Relaxed structures from a DFT study of the reaction Sn (adatom) + Si (top layer) → Sn (top layer) + Si (adatom) (incorporation of an adatom) on clean Si(001)-2×1, strained by −1.5% in its plane

They can include metastable forms and reference structures, such as a clean host or a free molecule. Learned potentials proposed many of the starting structures, and made any amorphous part.

A slab (H32Si112Sn), relaxed in r2SCAN+rVV10 with the first 64 atoms held:
145
Lattice="15.1441 0 0 0 15.1441 0 0 0 25" pbc="T T F"
H 1.893 0.771 6
H 5.679 0.771 6
H 9.465 0.771 6
H 13.251 0.771 6
H 1.893 3.015 6
H 5.679 3.015 6
H 9.465 3.015 6
H 13.251 3.015 6
H 1.893 4.557 6
H 5.679 4.557 6
H 9.465 4.557 6
H 13.251 4.557 6
H 1.893 6.801 6
H 5.679 6.801 6
H 9.465 6.801 6
H 13.251 6.801 6
H 1.893 8.343 6
H 5.679 8.343 6
H 9.465 8.343 6
H 13.251 8.343 6
H 1.893 10.587 6
H 5.679 10.587 6
H 9.465 10.587 6
H 13.251 10.587 6
H 1.893 12.129 6
H 5.679 12.129 6
H 9.465 12.129 6
H 13.251 12.129 6
H 1.893 14.373 6
H 5.679 14.373 6
H 9.465 14.373 6
H 13.251 14.373 6
Si 1.893 1.893 6.98
Si 5.679 1.893 6.98
Si 9.465 1.893 6.98
Si 13.251 1.893 6.98
Si 1.893 5.679 6.98
Si 5.679 5.679 6.98
Si 9.465 5.679 6.98
Si 13.251 5.679 6.98
Si 1.893 9.465 6.98
Si 5.679 9.465 6.98
Si 9.465 9.465 6.98
Si 13.251 9.465 6.98
Si 1.893 13.251 6.98
Si 5.679 13.251 6.98
Si 9.465 13.251 6.98
Si 13.251 13.251 6.98
Si 0 1.893 8.354
Si 3.786 1.893 8.354
Si 7.572 1.893 8.354
Si 11.358 1.893 8.354
Si 0 5.679 8.354
Si 3.786 5.679 8.354
Si 7.572 5.679 8.354
Si 11.358 5.679 8.354
Si 0 9.465 8.354
Si 3.786 9.465 8.354
Si 7.572 9.465 8.354
Si 11.358 9.465 8.354
Si 0 13.251 8.354
Si 3.786 13.251 8.354
Si 7.572 13.251 8.354
Si 11.358 13.251 8.354
Si 3.842 0.002 9.735
Si 7.545 0.004 9.735
Si 11.422 0 9.726
Si 15.139 0.002 9.738
Si 3.799 3.786 9.726
Si 7.515 3.779 9.714
Si 11.372 3.783 9.72
Si 15.077 3.784 9.726
Si 3.841 7.573 9.721
Si 7.565 7.579 9.712
Si 11.417 7.574 9.721
Si 15.117 7.576 9.721
Si 3.804 11.353 9.73
Si 7.511 11.359 9.724
Si 11.378 11.358 9.724
Si 15.093 11.353 9.736
Si 1.927 0.012 11.038
Si 9.492 0.002 11.001
Si 1.859 3.752 11.008
Si 9.436 3.779 10.996
Si 1.908 7.563 10.998
Si 9.491 7.572 11.001
Si 1.877 11.339 11.03
Si 9.441 11.36 11
Si 5.695 0.021 11.213
Si 13.281 0.002 11.194
Si 5.662 3.762 11.169
Si 13.212 3.774 11.187
Si 5.717 7.595 11.157
Si 13.271 7.573 11.188
Si 5.653 11.372 11.193
Si 13.224 11.363 11.193
Si 1.808 5.665 12.314
Si 9.451 5.673 12.336
Si 9.47 9.466 12.344
Si 9.469 13.252 12.345
Si 1.922 1.898 12.407
Si 9.462 1.894 12.353
Si 1.911 9.425 12.382
Si 1.901 13.24 12.361
Si 5.71 5.686 12.518
Si 13.257 1.889 12.618
Si 13.211 5.674 12.588
Si 5.704 9.473 12.6
Si 13.241 9.467 12.608
Si 5.679 13.262 12.619
Si 13.258 13.253 12.617
Si 5.645 1.912 12.653
Si 3.686 5.681 13.682
Si 11.263 1.784 13.892
Si 0.095 2.017 13.906
Si 7.658 2.016 13.889
Si 0.035 5.509 13.873
Si 7.645 5.573 13.868
Si 11.236 5.785 13.879
Si 3.74 9.392 13.909
Si 11.257 9.351 13.895
Si 0.08 9.585 13.899
Si 7.678 9.591 13.889
Si 0.106 13.152 13.893
Si 7.674 13.151 13.886
Si 3.698 13.391 13.909
Si 11.265 13.366 13.888
Si 3.665 1.91 13.976
Si 0.989 0.02 14.641
Si 8.563 0.016 14.629
Si 10.35 3.782 14.631
Si 0.855 7.528 14.586
Si 8.54 7.572 14.622
Si 10.371 11.362 14.63
Si 2.807 11.39 14.653
Si 2.955 3.873 15.108
Si 3.128 7.488 15.171
Si 3.198 0.038 15.373
Si 10.778 0.002 15.387
Si 0.556 3.796 15.413
Si 8.121 3.803 15.381
Si 10.757 7.563 15.383
Si 0.588 11.365 15.386
Si 8.156 11.371 15.39
Sn 4.613 5.535 16.318

A slab (H32Si112Sn), relaxed in r2SCAN+rVV10 with the first 64 atoms held:
145
Lattice="15.1441 0 0 0 15.1441 0 0 0 25" pbc="T T F"
H 1.893 0.771 6
H 5.679 0.771 6
H 9.465 0.771 6
H 13.251 0.771 6
H 1.893 3.015 6
H 5.679 3.015 6
H 9.465 3.015 6
H 13.251 3.015 6
H 1.893 4.557 6
H 5.679 4.557 6
H 9.465 4.557 6
H 13.251 4.557 6
H 1.893 6.801 6
H 5.679 6.801 6
H 9.465 6.801 6
H 13.251 6.801 6
H 1.893 8.343 6
H 5.679 8.343 6
H 9.465 8.343 6
H 13.251 8.343 6
H 1.893 10.587 6
H 5.679 10.587 6
H 9.465 10.587 6
H 13.251 10.587 6
H 1.893 12.129 6
H 5.679 12.129 6
H 9.465 12.129 6
H 13.251 12.129 6
H 1.893 14.373 6
H 5.679 14.373 6
H 9.465 14.373 6
H 13.251 14.373 6
Si 1.893 1.893 6.98
Si 5.679 1.893 6.98
Si 9.465 1.893 6.98
Si 13.251 1.893 6.98
Si 1.893 5.679 6.98
Si 5.679 5.679 6.98
Si 9.465 5.679 6.98
Si 13.251 5.679 6.98
Si 1.893 9.465 6.98
Si 5.679 9.465 6.98
Si 9.465 9.465 6.98
Si 13.251 9.465 6.98
Si 1.893 13.251 6.98
Si 5.679 13.251 6.98
Si 9.465 13.251 6.98
Si 13.251 13.251 6.98
Si 0 1.893 8.354
Si 3.786 1.893 8.354
Si 7.572 1.893 8.354
Si 11.358 1.893 8.354
Si 0 5.679 8.354
Si 3.786 5.679 8.354
Si 7.572 5.679 8.354
Si 11.358 5.679 8.354
Si 0 9.465 8.354
Si 3.786 9.465 8.354
Si 7.572 9.465 8.354
Si 11.358 9.465 8.354
Si 0 13.251 8.354
Si 3.786 13.251 8.354
Si 7.572 13.251 8.354
Si 11.358 13.251 8.354
Si 3.813 0.004 9.736
Si 7.516 0.002 9.735
Si 11.364 0.002 9.738
Si 15.08 0 9.726
Si 3.843 3.779 9.714
Si 7.56 3.786 9.726
Si 11.426 3.784 9.726
Si 15.131 3.783 9.72
Si 3.794 7.579 9.712
Si 7.517 7.573 9.72
Si 11.385 7.576 9.721
Si 15.085 7.574 9.721
Si 3.847 11.359 9.724
Si 7.554 11.353 9.73
Si 11.409 11.353 9.736
Si 15.124 11.359 9.724
Si 1.866 0.004 11.002
Si 9.431 0.011 11.039
Si 9.499 3.75 11.008
Si 1.922 3.781 10.996
Si 1.867 7.573 11.001
Si 9.45 7.562 10.998
Si 9.482 11.338 11.03
Si 1.917 11.362 10.999
Si 5.663 0.021 11.213
Si 13.221 0.002 11.194
Si 5.696 3.762 11.169
Si 13.291 3.775 11.186
Si 5.642 7.595 11.157
Si 13.231 7.574 11.188
Si 5.705 11.372 11.193
Si 13.278 11.363 11.193
Si 1.908 5.675 12.336
Si 9.55 5.664 12.313
Si 1.887 9.468 12.343
Si 1.889 13.254 12.346
Si 1.895 1.895 12.352
Si 9.436 1.897 12.408
Si 9.448 9.424 12.382
Si 9.457 13.239 12.361
Si 5.649 5.686 12.517
Si 13.245 1.89 12.618
Si 13.29 5.675 12.587
Si 5.653 9.473 12.6
Si 13.261 9.468 12.609
Si 5.678 13.262 12.619
Si 13.244 13.253 12.616
Si 5.713 1.912 12.653
Si 7.673 5.678 13.682
Si 0.095 1.782 13.894
Si 3.7 2.016 13.888
Si 11.264 2.02 13.906
Si 11.322 5.512 13.871
Si 3.715 5.575 13.869
Si 0.121 5.783 13.878
Si 0.101 9.35 13.893
Si 7.618 9.39 13.908
Si 3.678 9.593 13.888
Si 11.278 9.586 13.901
Si 3.684 13.152 13.888
Si 11.252 13.154 13.893
Si 0.092 13.363 13.889
Si 7.659 13.389 13.909
Si 7.692 1.91 13.976
Si 2.794 0.016 14.63
Si 10.371 0.022 14.641
Si 1.008 3.78 14.632
Si 10.502 7.531 14.586
Si 2.817 7.574 14.62
Si 0.987 11.361 14.63
Si 8.549 11.388 14.653
Si 8.403 3.871 15.11
Si 8.228 7.486 15.169
Si 0.579 0 15.387
Si 8.162 0.037 15.372
Si 3.238 3.804 15.379
Si 10.802 3.799 15.412
Si 0.601 7.561 15.38
Si 3.202 11.372 15.391
Si 10.768 11.367 15.385
Sn 6.742 5.532 16.317

A slab (H32Si112Sn), relaxed in r2SCAN+rVV10 with the first 64 atoms held:
145
Lattice="15.1441 0 0 0 15.1441 0 0 0 25" pbc="T T F"
H 1.893 0.771 6
H 5.679 0.771 6
H 9.465 0.771 6
H 13.251 0.771 6
H 1.893 3.015 6
H 5.679 3.015 6
H 9.465 3.015 6
H 13.251 3.015 6
H 1.893 4.557 6
H 5.679 4.557 6
H 9.465 4.557 6
H 13.251 4.557 6
H 1.893 6.801 6
H 5.679 6.801 6
H 9.465 6.801 6
H 13.251 6.801 6
H 1.893 8.343 6
H 5.679 8.343 6
H 9.465 8.343 6
H 13.251 8.343 6
H 1.893 10.587 6
H 5.679 10.587 6
H 9.465 10.587 6
H 13.251 10.587 6
H 1.893 12.129 6
H 5.679 12.129 6
H 9.465 12.129 6
H 13.251 12.129 6
H 1.893 14.373 6
H 5.679 14.373 6
H 9.465 14.373 6
H 13.251 14.373 6
Si 1.893 1.893 6.98
Si 5.679 1.893 6.98
Si 9.465 1.893 6.98
Si 13.251 1.893 6.98
Si 1.893 5.679 6.98
Si 5.679 5.679 6.98
Si 9.465 5.679 6.98
Si 13.251 5.679 6.98
Si 1.893 9.465 6.98
Si 5.679 9.465 6.98
Si 9.465 9.465 6.98
Si 13.251 9.465 6.98
Si 1.893 13.251 6.98
Si 5.679 13.251 6.98
Si 9.465 13.251 6.98
Si 13.251 13.251 6.98
Si 0 1.893 8.354
Si 3.786 1.893 8.354
Si 7.572 1.893 8.354
Si 11.358 1.893 8.354
Si 0 5.679 8.354
Si 3.786 5.679 8.354
Si 7.572 5.679 8.354
Si 11.358 5.679 8.354
Si 0 9.465 8.354
Si 3.786 9.465 8.354
Si 7.572 9.465 8.354
Si 11.358 9.465 8.354
Si 0 13.251 8.354
Si 3.786 13.251 8.354
Si 7.572 13.251 8.354
Si 11.358 13.251 8.354
Si 7.521 0.005 9.738
Si 11.369 0.008 9.738
Si 15.075 0.003 9.73
Si 3.84 3.78 9.717
Si 7.547 3.776 9.716
Si 11.425 3.78 9.717
Si 15.129 3.781 9.718
Si 3.798 7.576 9.723
Si 7.509 7.579 9.72
Si 11.381 7.58 9.722
Si 15.082 7.577 9.723
Si 3.857 11.353 9.733
Si 7.557 11.357 9.729
Si 11.414 11.355 9.733
Si 15.126 11.358 9.728
Si 3.802 15.141 9.724
Si 9.442 0.031 11.046
Si 1.917 3.786 11
Si 9.489 3.774 10.976
Si 1.864 7.571 11.004
Si 9.438 7.622 10.988
Si 1.923 11.357 11.003
Si 9.484 11.353 11.02
Si 1.865 15.139 11.002
Si 13.215 0.011 11.209
Si 5.698 3.763 11.173
Si 13.286 3.778 11.18
Si 5.647 7.577 11.182
Si 13.23 7.587 11.19
Si 5.721 11.333 11.21
Si 13.278 11.359 11.198
Si 5.649 15.12 11.191
Si 9.476 5.693 12.236
Si 1.891 1.891 12.34
Si 1.888 5.676 12.35
Si 9.478 13.258 12.346
Si 9.485 1.943 12.42
Si 1.901 9.464 12.35
Si 9.489 9.474 12.404
Si 1.899 13.248 12.352
Si 5.66 1.87 12.599
Si 13.247 1.911 12.637
Si 5.641 5.667 12.556
Si 13.266 5.673 12.57
Si 13.244 9.475 12.631
Si 5.688 13.229 12.62
Si 13.256 13.255 12.614
Si 5.707 9.436 12.651
Si 7.663 5.716 13.727
Si 11.238 5.671 13.733
Si 7.619 1.704 13.918
Si 0.104 1.781 13.891
Si 3.68 1.998 13.886
Si 3.689 5.561 13.886
Si 0.086 5.79 13.888
Si 0.099 9.351 13.89
Si 3.697 9.569 13.895
Si 11.258 9.566 13.927
Si 3.697 13.128 13.898
Si 11.267 13.158 13.889
Si 7.692 13.289 13.881
Si 0.101 13.36 13.894
Si 11.29 2.047 13.995
Si 7.699 9.305 13.976
Si 8.477 3.728 14.539
Si 0.993 3.79 14.626
Si 2.798 7.565 14.631
Si 0.992 11.353 14.635
Si 2.801 15.133 14.634
Si 10.383 0.019 14.658
Si 8.623 11.307 14.678
Si 10.764 7.549 15.009
Si 8.332 7.398 15.212
Si 10.687 3.973 15.292
Si 3.209 3.782 15.388
Si 0.582 7.568 15.387
Si 3.207 11.349 15.395
Si 10.836 11.378 15.405
Si 0.585 15.142 15.391
Si 8.162 15.074 15.379
Sn 9.937 6.286 17.185

A slab (H32Si112Sn), relaxed in r2SCAN+rVV10 with the first 64 atoms held:
145
Lattice="15.1441 0 0 0 15.1441 0 0 0 25" pbc="T T F"
H 1.893 0.771 6
H 5.679 0.771 6
H 9.465 0.771 6
H 13.251 0.771 6
H 1.893 3.015 6
H 5.679 3.015 6
H 9.465 3.015 6
H 13.251 3.015 6
H 1.893 4.557 6
H 5.679 4.557 6
H 9.465 4.557 6
H 13.251 4.557 6
H 1.893 6.801 6
H 5.679 6.801 6
H 9.465 6.801 6
H 13.251 6.801 6
H 1.893 8.343 6
H 5.679 8.343 6
H 9.465 8.343 6
H 13.251 8.343 6
H 1.893 10.587 6
H 5.679 10.587 6
H 9.465 10.587 6
H 13.251 10.587 6
H 1.893 12.129 6
H 5.679 12.129 6
H 9.465 12.129 6
H 13.251 12.129 6
H 1.893 14.373 6
H 5.679 14.373 6
H 9.465 14.373 6
H 13.251 14.373 6
Si 1.893 1.893 6.98
Si 5.679 1.893 6.98
Si 9.465 1.893 6.98
Si 13.251 1.893 6.98
Si 1.893 5.679 6.98
Si 5.679 5.679 6.98
Si 9.465 5.679 6.98
Si 13.251 5.679 6.98
Si 1.893 9.465 6.98
Si 5.679 9.465 6.98
Si 9.465 9.465 6.98
Si 13.251 9.465 6.98
Si 1.893 13.251 6.98
Si 5.679 13.251 6.98
Si 9.465 13.251 6.98
Si 13.251 13.251 6.98
Si 0 1.893 8.354
Si 3.786 1.893 8.354
Si 7.572 1.893 8.354
Si 11.358 1.893 8.354
Si 0 5.679 8.354
Si 3.786 5.679 8.354
Si 7.572 5.679 8.354
Si 11.358 5.679 8.354
Si 0 9.465 8.354
Si 3.786 9.465 8.354
Si 7.572 9.465 8.354
Si 11.358 9.465 8.354
Si 0 13.251 8.354
Si 3.786 13.251 8.354
Si 7.572 13.251 8.354
Si 11.358 13.251 8.354
Si 15.128 0.004 9.724
Si 3.804 3.786 9.728
Si 7.516 3.79 9.734
Si 11.372 3.787 9.729
Si 15.072 3.792 9.733
Si 3.848 7.567 9.722
Si 7.549 7.564 9.722
Si 11.422 7.564 9.719
Si 15.131 7.568 9.723
Si 3.8 11.363 9.718
Si 7.503 11.365 9.716
Si 11.383 11.369 9.715
Si 15.089 11.365 9.717
Si 3.856 15.141 9.73
Si 7.562 15.135 9.74
Si 11.41 15.138 9.739
Si 1.922 0.006 11
Si 1.862 3.788 11.002
Si 9.446 3.788 11.019
Si 9.492 7.512 10.985
Si 1.922 7.573 11.003
Si 1.868 11.358 11
Si 9.44 11.365 10.973
Si 9.49 15.105 11.05
Si 13.281 0.026 11.191
Si 5.651 3.787 11.198
Si 13.208 3.814 11.21
Si 5.7 7.556 11.189
Si 13.283 7.568 11.181
Si 5.643 11.365 11.18
Si 13.232 11.383 11.174
Si 5.715 15.134 11.208
Si 9.45 9.443 12.225
Si 9.451 1.882 12.343
Si 1.884 5.68 12.349
Si 1.896 9.467 12.349
Si 1.894 13.254 12.338
Si 1.887 1.896 12.35
Si 9.44 5.665 12.407
Si 9.442 13.19 12.426
Si 5.674 1.889 12.613
Si 13.243 1.918 12.619
Si 5.686 5.67 12.632
Si 5.663 9.47 12.568
Si 13.288 9.479 12.556
Si 5.68 13.234 12.637
Si 13.269 13.278 12.601
Si 13.22 5.711 12.653
Si 11.26 9.439 13.714
Si 7.694 9.464 13.726
Si 3.685 1.786 13.892
Si 11.236 1.871 13.875
Si 0.09 2.019 13.897
Si 7.663 1.985 13.886
Si 0.088 5.578 13.893
Si 7.671 5.579 13.929
Si 3.685 5.794 13.889
Si 3.7 9.353 13.886
Si 0.096 9.585 13.885
Si 0.106 13.149 13.885
Si 3.68 13.365 13.89
Si 11.314 13.454 13.926
Si 11.231 5.857 13.982
Si 7.633 13.096 14
Si 10.448 11.431 14.527
Si 0.989 0.014 14.629
Si 2.792 3.793 14.633
Si 0.987 7.581 14.63
Si 2.794 11.354 14.623
Si 10.306 3.853 14.675
Si 8.541 15.125 14.658
Si 8.165 7.595 15.013
Si 10.602 7.766 15.216
Si 8.242 11.165 15.284
Si 3.202 0.004 15.39
Si 10.762 0.086 15.374
Si 0.576 3.798 15.393
Si 8.095 3.765 15.405
Si 3.204 7.577 15.387
Si 0.579 11.364 15.385
Sn 8.971 8.876 17.182

A slab (H32Si112Sn), relaxed in r2SCAN+rVV10 with the first 64 atoms held:
145
Lattice="15.1441 0 0 0 15.1441 0 0 0 25" pbc="T T F"
H 1.893 0.771 6
H 5.679 0.771 6
H 9.465 0.771 6
H 13.251 0.771 6
H 1.893 3.015 6
H 5.679 3.015 6
H 9.465 3.015 6
H 13.251 3.015 6
H 1.893 4.557 6
H 5.679 4.557 6
H 9.465 4.557 6
H 13.251 4.557 6
H 1.893 6.801 6
H 5.679 6.801 6
H 9.465 6.801 6
H 13.251 6.801 6
H 1.893 8.343 6
H 5.679 8.343 6
H 9.465 8.343 6
H 13.251 8.343 6
H 1.893 10.587 6
H 5.679 10.587 6
H 9.465 10.587 6
H 13.251 10.587 6
H 1.893 12.129 6
H 5.679 12.129 6
H 9.465 12.129 6
H 13.251 12.129 6
H 1.893 14.373 6
H 5.679 14.373 6
H 9.465 14.373 6
H 13.251 14.373 6
Si 1.893 1.893 6.98
Si 5.679 1.893 6.98
Si 9.465 1.893 6.98
Si 13.251 1.893 6.98
Si 1.893 5.679 6.98
Si 5.679 5.679 6.98
Si 9.465 5.679 6.98
Si 13.251 5.679 6.98
Si 1.893 9.465 6.98
Si 5.679 9.465 6.98
Si 9.465 9.465 6.98
Si 13.251 9.465 6.98
Si 1.893 13.251 6.98
Si 5.679 13.251 6.98
Si 9.465 13.251 6.98
Si 13.251 13.251 6.98
Si 0 1.893 8.354
Si 3.786 1.893 8.354
Si 7.572 1.893 8.354
Si 11.358 1.893 8.354
Si 0 5.679 8.354
Si 3.786 5.679 8.354
Si 7.572 5.679 8.354
Si 11.358 5.679 8.354
Si 0 9.465 8.354
Si 3.786 9.465 8.354
Si 7.572 9.465 8.354
Si 11.358 9.465 8.354
Si 0 13.251 8.354
Si 3.786 13.251 8.354
Si 7.572 13.251 8.354
Si 11.358 13.251 8.354
Si 3.804 0 9.728
Si 11.373 -0.001 9.729
Si 3.856 3.789 9.73
Si 7.563 3.796 9.74
Si 11.41 3.792 9.739
Si 15.128 3.782 9.723
Si 3.8 7.567 9.718
Si 7.503 7.565 9.716
Si 11.383 7.561 9.716
Si 15.089 7.566 9.717
Si 3.847 11.363 9.722
Si 7.549 11.367 9.722
Si 11.422 11.366 9.719
Si 15.132 11.362 9.723
Si 7.516 15.141 9.733
Si 15.072 15.138 9.733
Si 9.446 0 11.019
Si 1.922 3.78 11
Si 1.868 7.572 11
Si 9.44 7.567 10.972
Si 1.922 11.358 11.004
Si 9.492 11.423 10.984
Si 1.862 15.142 11.002
Si 9.491 3.83 11.051
Si 5.651 0 11.199
Si 5.715 3.797 11.209
Si 13.282 3.759 11.191
Si 13.233 7.546 11.174
Si 5.643 7.565 11.179
Si 5.7 11.375 11.189
Si 13.284 11.361 11.182
Si 13.208 15.114 11.211
Si 9.449 9.492 12.22
Si 9.452 1.906 12.341
Si 1.895 5.676 12.338
Si 1.896 9.463 12.35
Si 1.884 13.25 12.35
Si 1.888 1.89 12.351
Si 9.441 5.745 12.431
Si 9.441 13.269 12.411
Si 5.674 1.898 12.614
Si 13.244 1.866 12.62
Si 5.681 5.697 12.637
Si 13.27 5.651 12.601
Si 13.289 9.45 12.556
Si 5.662 9.461 12.567
Si 5.686 13.26 12.632
Si 13.219 13.217 12.654
Si 7.694 9.467 13.722
Si 11.257 9.488 13.707
Si 0.09 1.763 13.898
Si 7.664 1.8 13.884
Si 11.235 1.91 13.871
Si 3.685 2.003 13.893
Si 11.318 5.47 13.931
Si 3.68 5.568 13.89
Si 0.107 5.776 13.885
Si 0.096 9.339 13.887
Si 3.699 9.579 13.888
Si 3.686 13.138 13.889
Si 0.088 13.347 13.894
Si 7.67 13.352 13.932
Si 7.632 5.834 14.004
Si 11.233 13.067 13.988
Si 10.45 7.493 14.522
Si 0.99 3.768 14.63
Si 2.795 7.578 14.624
Si 0.987 11.344 14.631
Si 2.793 15.14 14.634
Si 8.544 3.804 14.657
Si 10.306 15.071 14.674
Si 8.167 11.333 15.012
Si 10.603 11.156 15.219
Si 8.245 7.768 15.281
Si 8.095 0.022 15.406
Si 10.764 3.693 15.375
Si 3.203 3.785 15.39
Si 0.58 7.56 15.387
Si 3.204 11.356 15.387
Si 0.578 15.128 15.393
Sn 8.964 10.042 17.18

A slab (H32Si112Sn), relaxed in r2SCAN+rVV10 with the first 64 atoms held:
145
Lattice="15.1441 0 0 0 15.1441 0 0 0 25" pbc="T T F"
H 1.893 0.771 6
H 5.679 0.771 6
H 9.465 0.771 6
H 13.251 0.771 6
H 1.893 3.015 6
H 5.679 3.015 6
H 9.465 3.015 6
H 13.251 3.015 6
H 1.893 4.557 6
H 5.679 4.557 6
H 9.465 4.557 6
H 13.251 4.557 6
H 1.893 6.801 6
H 5.679 6.801 6
H 9.465 6.801 6
H 13.251 6.801 6
H 1.893 8.343 6
H 5.679 8.343 6
H 9.465 8.343 6
H 13.251 8.343 6
H 1.893 10.587 6
H 5.679 10.587 6
H 9.465 10.587 6
H 13.251 10.587 6
H 1.893 12.129 6
H 5.679 12.129 6
H 9.465 12.129 6
H 13.251 12.129 6
H 1.893 14.373 6
H 5.679 14.373 6
H 9.465 14.373 6
H 13.251 14.373 6
Si 1.893 1.893 6.98
Si 5.679 1.893 6.98
Si 9.465 1.893 6.98
Si 13.251 1.893 6.98
Si 1.893 5.679 6.98
Si 5.679 5.679 6.98
Si 9.465 5.679 6.98
Si 13.251 5.679 6.98
Si 1.893 9.465 6.98
Si 5.679 9.465 6.98
Si 9.465 9.465 6.98
Si 13.251 9.465 6.98
Si 1.893 13.251 6.98
Si 5.679 13.251 6.98
Si 9.465 13.251 6.98
Si 13.251 13.251 6.98
Si 0 1.893 8.354
Si 3.786 1.893 8.354
Si 7.572 1.893 8.354
Si 11.358 1.893 8.354
Si 0 5.679 8.354
Si 3.786 5.679 8.354
Si 7.572 5.679 8.354
Si 11.358 5.679 8.354
Si 0 9.465 8.354
Si 3.786 9.465 8.354
Si 7.572 9.465 8.354
Si 11.358 9.465 8.354
Si 0 13.251 8.354
Si 3.786 13.251 8.354
Si 7.572 13.251 8.354
Si 11.358 13.251 8.354
Si 3.842 0 9.729
Si 7.554 -0.001 9.728
Si 11.417 0.003 9.721
Si 15.139 -0.001 9.728
Si 3.802 3.786 9.726
Si 7.507 3.786 9.726
Si 11.378 3.786 9.729
Si 15.084 3.786 9.728
Si 3.841 7.572 9.73
Si 7.552 7.572 9.727
Si 11.416 7.569 9.72
Si 15.139 7.573 9.728
Si 3.81 11.358 9.719
Si 7.508 11.358 9.728
Si 11.377 11.358 9.721
Si 15.076 11.359 9.721
Si 1.868 3.786 11.008
Si 9.436 3.785 11.003
Si 1.925 7.591 11.032
Si 9.49 7.571 11.006
Si 1.869 11.357 10.983
Si 9.441 11.356 10.997
Si 1.926 15.124 11.032
Si 9.491 15.141 11.006
Si 5.702 0.004 11.192
Si 13.281 0.016 11.172
Si 5.647 3.786 11.195
Si 13.225 3.786 11.199
Si 5.701 7.569 11.193
Si 13.279 7.556 11.172
Si 5.647 11.358 11.2
Si 13.219 11.359 11.19
Si 9.47 9.47 12.349
Si 1.896 1.891 12.356
Si 9.465 1.891 12.351
Si 1.896 5.681 12.355
Si 9.465 5.678 12.351
Si 1.89 9.504 12.362
Si 1.891 13.21 12.362
Si 9.472 13.241 12.35
Si 5.676 1.895 12.614
Si 13.26 1.892 12.616
Si 5.676 5.678 12.615
Si 13.259 5.681 12.616
Si 13.248 9.44 12.576
Si 5.652 9.462 12.616
Si 5.653 13.256 12.614
Si 13.249 13.278 12.578
Si 3.691 1.782 13.898
Si 11.265 1.785 13.889
Si 0.105 2 13.901
Si 7.666 2.011 13.893
Si 0.105 5.571 13.901
Si 7.666 5.563 13.893
Si 3.69 5.793 13.899
Si 11.265 5.794 13.89
Si 11.283 9.337 13.873
Si 3.651 9.431 13.916
Si 0.071 9.572 13.86
Si 7.66 9.572 13.873
Si 0.073 13.142 13.861
Si 7.661 13.146 13.874
Si 3.653 13.287 13.914
Si 11.286 13.384 13.875
Si 8.56 0.006 14.623
Si 2.797 3.787 14.647
Si 10.373 3.79 14.632
Si 0.992 7.584 14.635
Si 8.559 7.569 14.623
Si 10.44 11.362 14.585
Si 0.994 15.13 14.636
Si 2.621 11.358 15.147
Si 10.775 0.004 15.386
Si 0.579 3.786 15.397
Si 8.155 3.787 15.395
Si 3.207 7.6 15.363
Si 10.775 7.575 15.386
Si 0.287 11.356 15.41
Si 8.208 11.36 15.355
Si 3.209 15.118 15.361
Sn 5.024 11.366 15.709
